Relaxed surfaces of Ca2LaAg3 (Cmmm)

Miller indices refer to the conventional cell with roughly a = 5.4 Å, b = 16.1 Å, c = 3.8 Å. A slab's termination, or an adsorbate's site, needn't be the most stable one. Unless it was free, the lattice is the bulk crystal's, which may come from another functional.

A (010) slab (3 Ag, 2 Ca and 1 La atoms), relaxed in RPBE:
6
Lattice="3.7673 0 0 0 5.4439 0 0 0 21.1174" pbc="T T F"
Ca 0 0 7.866
Ag 1.884 2.722 7.932
Ag 1.884 0 10.559
La 0 2.722 10.559
Ag 1.884 2.722 13.186
Ca 0 0 13.252

A (010) slab with N added as an adsorbate (6 Ag, 4 Ca, 2 La and 1 N atoms), relaxed in RPBE with the first 8 atoms held:
13
Lattice="3.7673 5.4439 0 -3.7673 5.4439 0 0 0 21.1174" pbc="T T F"
Ca 0 0 6.616
Ca 0 5.444 6.616
Ag -1.884 2.722 6.682
Ag 1.884 2.722 6.682
La 0 2.722 9.309
Ag -1.884 5.444 9.309
Ag 1.884 5.444 9.309
La 0 8.166 9.309
N 0.003 8.166 11.599
Ca -0.001 5.909 12.043
Ca -0.006 10.423 12.044
Ag -1.419 2.725 12.067
Ag 1.411 2.72 12.071

A (010) slab (6 Ag, 4 Ca and 2 La atoms), relaxed in RPBE with the first 8 atoms held:
12
Lattice="3.7673 5.4439 0 -3.7673 5.4439 0 0 0 21.1174" pbc="T T F"
Ca 0 0 6.616
Ca 0 5.444 6.616
Ag -1.884 2.722 6.682
Ag 1.884 2.722 6.682
La 0 2.722 9.309
Ag -1.884 5.444 9.309
Ag 1.884 5.444 9.309
La 0 8.166 9.309
Ag -1.86 2.722 11.91
Ag 1.86 2.722 11.91
Ca 0 5.457 11.986
Ca 0 10.874 11.986
